Relaxed structures: Na5SrCaP3

Films of Na5SrCaP3 with (100) faces were cut to different thicknesses. Each has the bulk's composition, and bare surfaces. The in-plane lattice was held at the bulk's, and all atoms relaxed.

The (100) surface of Na5SrCaP3 (I-4m2), 5.0 Å film, relaxed in PBE (VASP):
20
Lattice="4.9573 0 0 0 21.1476 0 0 0 15.4783" pbc="T T F"
Na 0 10.888 3.705
P 2.479 10.295 5.082
Na 0 8.427 5.527
Na 2.479 13.101 5.526
Ca 0 16.806 6.233
Na 0 11.349 6.804
P 0 14.149 6.97
Sr 0 4.513 7.158
P 2.479 17.88 7.249
Na 2.479 8.903 7.5
Na 0 19.476 7.978
P 0 7.306 8.229
Sr 2.479 15.087 8.32
P 2.479 3.575 8.509
Na 2.479 0.775 8.674
Ca 2.479 6.233 9.245
Na 0 2.527 9.953
Na 2.479 19.001 9.951
P 0 20.869 10.397
Na 2.479 0.314 11.773

The (100) surface of Na5SrCaP3 (I-4m2), 7.4 Å film, relaxed in PBE (VASP) (doubtful: the cell's symmetry or starting geometry may have kept it from a lower structure):
30
Lattice="4.9573 0 0 0 21.1476 0 0 0 17.9567" pbc="T T F"
Na 2.479 0.517 5.928
Na 0 9.334 5.886
Sr 0 5.219 6.208
Ca 0 16.11 6.381
P 2.479 3.429 6.481
P 2.479 17.584 6.453
Na 0 12.237 6.841
P 2.479 10.411 6.923
Na 0 19.232 6.867
Na 0 2.149 7.211
Na 2.479 1.506 8.978
Ca 2.479 4.883 8.978
P 0 6.388 8.978
Na 2.479 8.208 8.978
Na 0 9.851 8.978
Na 2.479 12.451 8.978
P 0 14.374 8.978
Sr 2.479 15.98 8.978
Na 2.479 19.429 8.978
P 0 21.124 8.978
Na 0 2.149 10.745
P 2.479 10.411 11.034
Na 0 12.237 11.116
Na 0 19.232 11.09
P 2.479 3.429 11.476
P 2.479 17.584 11.504
Ca 0 16.11 11.576
Sr 0 5.219 11.749
Na 2.479 0.517 12.028
Na 0 9.334 12.071

The (100) surface of Na5SrCaP3 (I-4m2), 9.9 Å film, relaxed in PBE (VASP):
40
Lattice="4.9573 0 0 0 21.1476 0 0 0 20.435" pbc="T T F"
Na 0 11.373 4.573
Na 0 8.506 5.773
P 2.479 10.482 5.805
Sr 0 4.28 5.914
Na 2.479 21.075 6.347
Ca 0 16.713 6.725
P 2.479 2.805 6.781
P 2.479 18.246 7.108
Na 0 10.93 7.659
Na 2.479 12.888 7.935
P 0 6.459 8.016
Na 2.479 8.578 8.012
Na 0 1.817 8.147
Na 0 19.526 8.205
Ca 2.479 5.04 8.563
P 0 14.781 8.825
Sr 2.479 16.284 9.393
Na 2.479 1.794 9.983
P 2.479 10.705 10.047
Na 2.479 19.769 10.059
P 0 0.131 10.388
Na 0 9.195 10.376
Na 0 12.368 10.452
Sr 0 5.71 11.042
P 2.479 4.207 11.61
Ca 0 15.614 11.872
Na 2.479 8.952 12.23
Na 2.479 12.391 12.288
P 2.479 17.033 12.419
Na 0 19.151 12.423
Na 0 2.314 12.5
Na 2.479 0.356 12.776
P 0 7.672 13.327
Ca 2.479 6.139 13.71
P 0 13.378 13.654
Na 0 10.501 14.088
Sr 2.479 14.854 14.521
P 0 21.056 14.63
Na 2.479 19.08 14.662
Na 2.479 0.799 15.862
